Relaxed structures from a DFT study of Ti on Si's site at the Frank partial of interstitial type in Si (Fd-3m)

They can include metastable forms and reference structures, such as a clean host or a free molecule. Learned potentials proposed many of the starting structures, and made any amorphous part.

The defect in the dipole's cell (Si623Ti, charge -2, net moment 2 μB), relaxed in r2SCAN:
624
Lattice="20.0514 -20.3168 -0.0005 20.2121 20.3168 -0.0013 0 0 15.3992" pbc="T T T"
Si 25.347 -12.399 0.015
Si 25.365 -10.058 0.048
Si 18.639 -9.758 0.019
Si 14.103 -9.156 0.007
Si 20.89 -9.009 0.035
Si 14.133 -6.763 0.043
Si 27.802 2.92 0.033
Si 25.555 6.793 0.032
Si 18.802 9.019 0.032
Si 25.583 9.182 -0.002
Si 21.051 9.77 0.012
Si 14.338 12.395 0.019
Si 27.649 -9.532 0.088
Si 27.653 -7.156 0.098
Si 20.923 -6.657 0.069
Si 29.935 -6.645 0.071
Si 23.203 -5.966 0.085
Si 16.367 -5.894 0.063
Si 29.941 -4.29 0.117
Si 23.258 -3.587 0.118
Si 16.389 -3.514 0.111
Si 25.544 -2.871 0.14
Si 11.806 -2.806 0.118
Si 18.666 -2.736 0.116
Si 21.035 2.749 0.11
Si 23.309 3.532 0.099
Si 16.453 3.603 0.128
Si 23.326 5.911 0.053
Si 16.497 5.979 0.089
Si 9.774 6.559 0.123
Si 18.776 6.668 0.068
Si 12.041 7.135 0.107
Si 12.04 9.514 0.087
Si 14.323 10.051 0.051
Si 18.714 -0.364 0.178
Si 25.433 -0.439 0.178
Si 20.986 0.377 0.172
Si 14.167 2.894 0.158
Si 9.755 4.163 0.171
Si 14.18 0.475 0.273
Si 27.571 0.504 0.35
Si 11.92 -0.293 0.423
Si 8.3 -1.339 1.477
Si 6.012 -1.137 1.604
Si 31.293 1.312 1.633
Si 33.688 -1.144 1.716
Si 5.949 1.124 1.661
Si 33.588 1.113 1.691
Si 3.838 1.954 1.749
Si 22.083 18.349 1.742
Si 19.736 -19.148 1.767
Si 6.397 -4.769 1.843
Si 8.514 -3.634 1.843
Si 35.814 -1.946 1.776
Si 37.8 1.978 1.758
Si 31.132 3.639 1.848
Si 33.267 4.771 1.849
Si 22.135 16.007 1.839
Si 19.935 19.157 1.767
Si 24.11 -16.062 1.874
Si 17.545 -15.996 1.852
Si 19.741 -15.203 1.865
Si 26.436 -13.253 1.94
Si 13.051 -13.212 1.878
Si 19.742 -12.871 1.902
Si 15.239 -12.232 1.896
Si 21.979 -12.143 1.919
Si 15.258 -9.871 1.929
Si 10.8 -9.566 1.896
Si 17.49 -9.017 1.946
Si 10.864 -7.191 1.889
Si 33.327 -4.74 1.91
Si 35.62 -4.251 1.876
Ti 29.201 -0.568 1.946
Si 6.355 4.739 1.898
Si 28.824 7.218 1.893
Si 22.2 9.031 1.94
Si 28.888 9.591 1.893
Si 24.429 9.89 1.922
Si 17.709 12.152 1.918
Si 24.441 12.247 1.887
Si 19.944 12.883 1.897
Si 26.627 13.221 1.868
Si 13.251 13.25 1.945
Si 19.94 15.215 1.859
Si 28.738 -10.445 2.018
Si 22.007 -9.807 1.956
Si 24.284 -9.179 1.974
Si 31.002 -7.515 2.021
Si 24.321 -6.814 2.001
Si 17.519 -6.653 1.984
Si 26.599 -6.181 2.018
Si 12.978 -6.02 1.971
Si 19.783 -5.879 1.998
Si 26.701 -3.772 2.035
Si 12.976 -3.587 2.033
Si 19.825 -3.515 2.035
Si 29.022 -3.196 2.005
Si 22.115 -2.783 2.047
Si 15.234 -2.73 2.043
Si 24.47 2.745 2.026
Si 19.886 3.528 2.034
Si 26.718 3.626 2.02
Si 19.918 5.892 1.996
Si 26.708 6.052 1.964
Si 13.108 6.203 2.037
Si 22.18 6.668 1.977
Si 15.388 6.824 2.012
Si 8.69 7.494 2.032
Si 15.412 9.187 1.978
Si 17.687 9.817 1.955
Si 10.957 10.43 2.017
Si 22.139 -0.406 2.103
Si 24.409 0.348 2.144
Si 17.577 0.423 2.112
Si 17.599 2.799 2.055
Si 10.79 3.155 2.131
Si 13.07 3.797 2.074
Si 15.311 -0.337 2.17
Si 10.877 0.719 2.424
Si 8.826 -0.067 3.339
Si 5.034 -1.928 3.552
Si 32.489 -1.573 3.646
Si 7.149 1.595 3.581
Si 34.634 1.933 3.594
Si 20.75 -18.343 3.696
Si 2.878 -1.159 3.657
Si 36.833 -1.144 3.69
Si 30.835 0.166 3.663
Si 2.837 1.154 3.674
Si 36.793 1.171 3.671
Si 18.92 18.354 3.695
Si 20.82 -16 3.785
Si 23.038 -15.263 3.801
Si 16.442 -15.228 3.779
Si 16.413 -12.904 3.816
Si 23.071 -12.949 3.841
Si 18.63 -12.096 3.83
Si 11.948 -10.225 3.822
Si 9.714 -6.538 3.805
Si 5.19 -4.218 3.759
Si 9.739 -4.15 3.79
Si 32.239 -3.874 3.832
Si 7.439 3.881 3.819
Si 29.947 4.184 3.807
Si 34.481 4.228 3.766
Si 29.976 6.567 3.811
Si 32.105 7.729 3.808
Si 27.743 10.249 3.819
Si 21.058 12.111 3.825
Si 27.797 12.611 3.798
Si 23.272 12.92 3.808
Si 16.616 12.956 3.84
Si 23.232 15.242 3.77
Si 16.644 15.27 3.802
Si 18.86 16.011 3.78
Si 25.351 -12.391 3.865
Si 25.371 -10.048 3.897
Si 18.644 -9.753 3.867
Si 27.655 -9.516 3.936
Si 14.105 -9.155 3.857
Si 20.895 -9.003 3.883
Si 27.659 -7.133 3.942
Si 14.135 -6.763 3.892
Si 20.934 -6.65 3.917
Si 23.217 -5.957 3.928
Si 16.369 -5.893 3.912
Si 27.911 2.829 3.944
Si 23.32 3.527 3.947
Si 23.33 5.908 3.905
Si 16.497 5.979 3.939
Si 18.776 6.668 3.918
Si 25.559 6.791 3.887
Si 18.802 9.02 3.882
Si 25.584 9.18 3.85
Si 12.038 9.516 3.94
Si 21.052 9.77 3.862
Si 14.322 10.052 3.902
Si 14.337 12.395 3.869
Si 29.928 -6.569 3.964
Si 29.931 -4.18 3.967
Si 23.292 -3.577 3.956
Si 16.391 -3.513 3.96
Si 25.59 -2.86 3.961
Si 11.806 -2.807 3.968
Si 18.67 -2.736 3.964
Si 18.722 -0.364 4.028
Si 25.684 -0.435 4.034
Si 20.999 0.375 4.021
Si 21.043 2.748 3.961
Si 14.167 2.894 4.008
Si 16.454 3.604 3.978
Si 9.753 4.164 4.021
Si 9.773 6.559 3.973
Si 12.04 7.136 3.958
Si 28.052 0.319 4.087
Si 14.179 0.475 4.122
Si 11.919 -0.293 4.272
Si 8.298 -1.339 5.326
Si 6.011 -1.136 5.454
Si 5.946 1.125 5.512
Si 33.759 1.148 5.547
Si 31.504 1.433 5.507
Si 19.734 -19.145 5.618
Si 35.843 -1.951 5.619
Si 33.735 -1.116 5.556
Si 3.835 1.955 5.6
Si 37.797 1.981 5.611
Si 22.082 18.352 5.592
Si 19.933 19.159 5.616
Si 24.109 -16.062 5.723
Si 17.543 -15.992 5.7
Si 19.74 -15.202 5.713
Si 13.072 -13.188 5.731
Si 15.254 -12.218 5.748
Si 10.801 -9.567 5.747
Si 10.865 -7.192 5.74
Si 6.396 -4.769 5.693
Si 35.628 -4.251 5.728
Si 8.514 -3.634 5.692
Si 31.183 3.713 5.721
Si 6.355 4.74 5.747
Si 33.306 4.806 5.711
Si 28.826 7.216 5.746
Si 28.889 9.59 5.744
Si 24.441 12.247 5.737
Si 19.943 12.884 5.746
Si 26.627 13.221 5.718
Si 19.939 15.215 5.708
Si 22.133 16.01 5.688
Si 26.437 -13.251 5.789
Si 19.743 -12.869 5.752
Si 21.98 -12.141 5.769
Si 15.266 -9.861 5.779
Si 22.009 -9.804 5.805
Si 24.286 -9.175 5.824
Si 17.497 -9.01 5.796
Si 17.524 -6.648 5.832
Si 12.979 -6.021 5.82
Si 19.789 -5.875 5.845
Si 33.331 -4.732 5.752
Si 19.919 5.892 5.844
Si 26.716 6.041 5.812
Si 22.181 6.667 5.825
Si 22.201 9.03 5.79
Si 15.411 9.187 5.828
Si 17.686 9.818 5.804
Si 24.429 9.889 5.772
Si 17.708 12.154 5.767
Si 13.252 13.257 5.792
Si 28.738 -10.439 5.865
Si 31.002 -7.504 5.872
Si 24.318 -6.809 5.852
Si 26.6 -6.187 5.871
Si 26.65 -3.774 5.895
Si 12.977 -3.588 5.882
Si 19.835 -3.511 5.879
Si 28.928 -3.126 5.936
Si 22.13 -2.783 5.883
Si 15.235 -2.731 5.891
Si 22.182 -0.407 5.931
Si 24.475 0.338 5.94
Si 24.487 2.738 5.87
Si 17.601 2.798 5.903
Si 19.889 3.528 5.881
Si 26.736 3.609 5.857
Si 13.069 3.797 5.923
Si 13.107 6.203 5.886
Si 15.387 6.824 5.86
Si 8.69 7.498 5.882
Si 10.957 10.436 5.869
Si 15.313 -0.338 6.018
Si 17.579 0.422 5.958
Si 10.789 3.155 5.98
Si 28.842 -0.669 6.226
Si 10.875 0.719 6.273
Si 8.823 -0.066 7.188
Si 30.859 0.08 7.272
Si 5.032 -1.927 7.401
Si 7.146 1.595 7.431
Si 32.538 -1.581 7.477
Si 2.877 -1.159 7.508
Si 36.841 -1.144 7.544
Si 2.832 1.155 7.526
Si 36.832 1.17 7.549
Si 34.69 1.949 7.488
Si 18.927 18.353 7.549
Si 20.743 -18.343 7.551
Si 20.818 -16 7.635
Si 16.456 -15.22 7.636
Si 5.19 -4.216 7.608
Si 9.739 -4.15 7.64
Si 34.501 4.24 7.63
Si 27.798 12.61 7.648
Si 23.232 15.245 7.617
Si 18.863 16.01 7.631
Si 23.037 -15.262 7.651
Si 16.419 -12.898 7.67
Si 23.07 -12.948 7.691
Si 25.351 -12.39 7.715
Si 18.634 -12.094 7.682
Si 11.948 -10.225 7.674
Si 25.371 -10.046 7.747
Si 18.644 -9.753 7.718
Si 14.106 -9.154 7.707
Si 20.894 -9.006 7.733
Si 14.135 -6.762 7.742
Si 9.714 -6.538 7.654
Si 32.251 -3.873 7.676
Si 7.439 3.881 7.669
Si 29.947 4.182 7.664
Si 29.972 6.566 7.667
Si 25.562 6.784 7.733
Si 32.105 7.729 7.659
Si 18.802 9.02 7.73
Si 25.586 9.176 7.699
Si 21.05 9.772 7.709
Si 27.743 10.247 7.67
Si 21.057 12.113 7.673
Si 14.338 12.397 7.716
Si 23.27 12.925 7.654
Si 16.618 12.956 7.691
Si 16.647 15.27 7.655
Si 27.657 -9.516 7.787
Si 27.657 -7.133 7.796
Si 20.927 -6.654 7.767
Si 29.922 -6.554 7.806
Si 23.208 -5.966 7.781
Si 16.37 -5.892 7.761
Si 29.936 -4.153 7.838
Si 23.259 -3.589 7.814
Si 16.393 -3.512 7.807
Si 25.547 -2.882 7.833
Si 11.805 -2.808 7.816
Si 18.674 -2.736 7.809
Si 21.045 2.746 7.806
Si 27.889 2.823 7.803
Si 23.323 3.521 7.788
Si 16.451 3.603 7.823
Si 23.332 5.904 7.751
Si 16.496 5.978 7.786
Si 9.773 6.56 7.821
Si 18.774 6.669 7.764
Si 12.04 7.136 7.808
Si 12.039 9.517 7.789
Si 14.322 10.053 7.75
Si 25.539 -0.459 7.938
Si 18.732 -0.364 7.868
Si 21.016 0.373 7.851
Si 14.166 2.891 7.854
Si 9.753 4.164 7.87
Si 14.176 0.473 7.967
Si 11.917 -0.294 8.12
Si 27.799 0.301 8.105
Si 8.297 -1.338 9.175
Si 6.01 -1.136 9.305
Si 31.374 1.342 9.263
Si 33.732 -1.115 9.406
Si 5.945 1.125 9.362
Si 33.662 1.147 9.363
Si 22.085 18.35 9.444
Si 19.743 -19.147 9.484
Si 6.396 -4.767 9.542
Si 8.514 -3.633 9.541
Si 35.841 -1.947 9.47
Si 3.833 1.954 9.452
Si 37.81 1.981 9.487
Si 22.136 16.008 9.539
Si 19.937 19.158 9.47
Si 24.108 -16.062 9.573
Si 17.548 -15.992 9.556
Si 19.744 -15.202 9.567
Si 26.436 -13.252 9.639
Si 13.062 -13.203 9.581
Si 19.744 -12.87 9.604
Si 15.247 -12.226 9.598
Si 21.98 -12.143 9.62
Si 15.261 -9.867 9.629
Si 10.801 -9.566 9.597
Si 17.492 -9.015 9.646
Si 10.865 -7.192 9.589
Si 33.329 -4.735 9.603
Si 35.625 -4.249 9.577
Si 31.172 3.65 9.562
Si 6.354 4.739 9.597
Si 33.289 4.785 9.562
Si 28.825 7.215 9.6
Si 22.198 9.033 9.635
Si 28.889 9.589 9.596
Si 24.423 9.899 9.612
Si 17.711 12.151 9.616
Si 24.438 12.254 9.581
Si 19.945 12.883 9.596
Si 26.626 13.224 9.566
Si 13.253 13.255 9.641
Si 19.942 15.214 9.559
Si 28.738 -10.441 9.716
Si 22.006 -9.807 9.656
Si 24.283 -9.181 9.675
Si 31 -7.497 9.717
Si 24.31 -6.817 9.705
Si 17.518 -6.652 9.683
Si 26.591 -6.2 9.726
Si 12.978 -6.02 9.67
Si 19.781 -5.88 9.696
Si 12.977 -3.588 9.73
Si 19.819 -3.516 9.733
Si 22.108 -2.788 9.743
Si 15.235 -2.731 9.739
Si 24.465 2.744 9.728
Si 17.596 2.798 9.748
Si 19.881 3.529 9.723
Si 26.722 3.602 9.718
Si 19.915 5.893 9.69
Si 26.713 6.04 9.663
Si 13.109 6.197 9.732
Si 22.175 6.669 9.668
Si 15.388 6.822 9.709
Si 8.69 7.496 9.731
Si 15.413 9.185 9.675
Si 17.688 9.816 9.653
Si 10.955 10.44 9.713
Si 26.629 -3.791 9.756
Si 28.909 -3.154 9.812
Si 22.133 -0.411 9.796
Si 24.401 0.348 9.837
Si 17.573 0.422 9.796
Si 10.789 3.154 9.829
Si 13.07 3.793 9.77
Si 15.309 -0.338 9.861
Si 28.812 -0.715 10.131
Si 10.877 0.717 10.122
Si 8.826 -0.068 11.037
Si 30.837 0.062 11.125
Si 5.034 -1.928 11.253
Si 32.525 -1.593 11.32
Si 7.15 1.595 11.279
Si 34.606 1.928 11.325
Si 20.751 -18.345 11.412
Si 2.878 -1.16 11.361
Si 36.835 -1.145 11.396
Si 2.838 1.153 11.382
Si 36.772 1.169 11.391
Si 18.922 18.354 11.4
Si 20.82 -16.001 11.487
Si 23.038 -15.264 11.502
Si 16.445 -15.231 11.486
Si 16.411 -12.906 11.52
Si 23.07 -12.95 11.542
Si 18.627 -12.1 11.532
Si 11.947 -10.228 11.523
Si 9.715 -6.535 11.503
Si 5.191 -4.218 11.459
Si 9.74 -4.148 11.489
Si 32.245 -3.884 11.527
Si 7.439 3.88 11.518
Si 29.946 4.16 11.506
Si 34.487 4.226 11.48
Si 29.977 6.552 11.514
Si 32.103 7.725 11.508
Si 25.577 9.195 11.537
Si 27.74 10.254 11.516
Si 21.058 12.111 11.524
Si 27.797 12.615 11.496
Si 23.271 12.921 11.507
Si 16.62 12.954 11.538
Si 23.233 15.243 11.47
Si 16.649 15.268 11.501
Si 18.863 16.01 11.479
Si 25.351 -12.394 11.565
Si 25.369 -10.05 11.598
Si 18.639 -9.758 11.568
Si 27.655 -9.523 11.638
Si 14.104 -9.156 11.557
Si 20.889 -9.011 11.584
Si 27.654 -7.142 11.649
Si 14.133 -6.764 11.592
Si 20.92 -6.659 11.618
Si 23.2 -5.973 11.634
Si 16.367 -5.895 11.612
Si 23.295 3.536 11.635
Si 23.319 5.916 11.596
Si 16.497 5.978 11.637
Si 18.775 6.668 11.615
Si 25.542 6.812 11.563
Si 18.802 9.019 11.581
Si 12.042 9.504 11.626
Si 21.051 9.77 11.56
Si 14.325 10.047 11.597
Si 14.342 12.39 11.562
Si 29.921 -6.567 11.658
Si 29.93 -4.167 11.71
Si 23.245 -3.596 11.668
Si 16.386 -3.515 11.658
Si 25.531 -2.891 11.692
Si 11.807 -2.806 11.666
Si 18.662 -2.738 11.662
Si 18.698 -0.366 11.715
Si 20.962 0.377 11.699
Si 21.024 2.75 11.652
Si 27.877 2.822 11.663
Si 14.167 2.893 11.705
Si 16.453 3.603 11.674
Si 9.754 4.162 11.72
Si 9.774 6.557 11.671
Si 12.042 7.128 11.65
Si 25.512 -0.468 11.801
Si 14.181 0.474 11.818
Si 11.921 -0.293 11.97
Si 27.777 0.286 11.996
Si 8.301 -1.339 13.026
Si 6.013 -1.137 13.154
Si 5.954 1.124 13.212
Si 33.611 1.131 13.232
Si 31.309 1.309 13.156
Si 19.718 -19.148 13.328
Si 35.832 -1.95 13.319
Si 33.716 -1.13 13.256
Si 3.844 1.954 13.302
Si 37.776 1.974 13.327
Si 22.08 18.35 13.295
Si 19.93 19.157 13.322
Si 24.11 -16.063 13.424
Si 17.542 -15.998 13.405
Si 19.739 -15.206 13.416
Si 13.056 -13.211 13.431
Si 15.241 -12.231 13.448
Si 10.8 -9.564 13.444
Si 10.864 -7.19 13.438
Si 6.397 -4.768 13.393
Si 33.338 -4.751 13.446
Si 35.629 -4.254 13.422
Si 8.515 -3.634 13.391
Si 31.158 3.632 13.417
Si 6.355 4.737 13.447
Si 33.279 4.775 13.411
Si 28.822 7.221 13.437
Si 28.888 9.594 13.439
Si 24.441 12.248 13.435
Si 19.944 12.882 13.446
Si 26.626 13.223 13.417
Si 19.939 15.215 13.409
Si 22.134 16.008 13.39
Si 26.436 -13.255 13.489
Si 19.739 -12.874 13.453
Si 21.975 -12.147 13.469
Si 15.258 -9.871 13.479
Si 22.002 -9.812 13.506
Si 24.278 -9.186 13.525
Si 17.489 -9.018 13.496
Si 31.012 -7.544 13.544
Si 17.515 -6.655 13.533
Si 12.978 -6.02 13.52
Si 19.777 -5.883 13.547
Si 26.668 3.678 13.518
Si 19.916 5.893 13.544
Si 26.69 6.085 13.485
Si 22.177 6.67 13.524
Si 22.199 9.032 13.488
Si 15.412 9.186 13.527
Si 17.688 9.816 13.504
Si 24.427 9.891 13.468
Si 10.961 10.409 13.549
Si 17.71 12.152 13.467
Si 13.257 13.241 13.484
Si 28.738 -10.448 13.566
Si 24.305 -6.823 13.556
Si 26.585 -6.211 13.579
Si 26.619 -3.804 13.609
Si 12.976 -3.587 13.582
Si 19.814 -3.52 13.584
Si 22.099 -2.79 13.596
Si 15.234 -2.731 13.592
Si 22.08 -0.412 13.626
Si 17.596 2.799 13.603
Si 24.436 2.755 13.562
Si 19.882 3.529 13.581
Si 13.071 3.796 13.622
Si 13.108 6.202 13.584
Si 15.389 6.823 13.56
Si 8.689 7.491 13.581
Si 28.897 -3.18 13.679
Si 15.309 -0.337 13.718
Si 17.573 0.423 13.658
Si 24.319 0.357 13.652
Si 10.79 3.154 13.68
Si 10.88 0.718 13.972
Si 28.741 -0.746 14.056
Si 8.829 -0.069 14.888
Si 30.803 -0.029 15.025
Si 5.035 -1.928 15.101
Si 7.154 1.595 15.131
Si 20.75 -18.346 15.246
Si 32.523 -1.638 15.173
Si 2.88 -1.16 15.208
Si 36.82 -1.147 15.249
Si 2.837 1.153 15.223
Si 36.756 1.167 15.243
Si 34.583 1.919 15.184
Si 20.818 -16.003 15.335
Si 16.442 -15.233 15.334
Si 5.191 -4.218 15.308
Si 9.74 -4.149 15.34
Si 29.917 4.178 15.339
Si 34.483 4.219 15.327
Si 27.797 12.611 15.346
Si 23.233 15.242 15.319
Si 18.86 16.011 15.331
Si 18.912 18.355 15.251
Si 23.036 -15.266 15.351
Si 23.067 -12.953 15.391
Si 16.409 -12.909 15.369
Si 18.625 -12.101 15.382
Si 11.945 -10.226 15.371
Si 9.714 -6.537 15.354
Si 32.241 -3.928 15.366
Si 7.441 3.881 15.369
Si 29.967 6.564 15.356
Si 32.097 7.728 15.354
Si 27.742 10.249 15.367
Si 21.058 12.111 15.375
Si 23.272 12.92 15.357
Si 16.617 12.955 15.39
Si 16.645 15.27 15.354
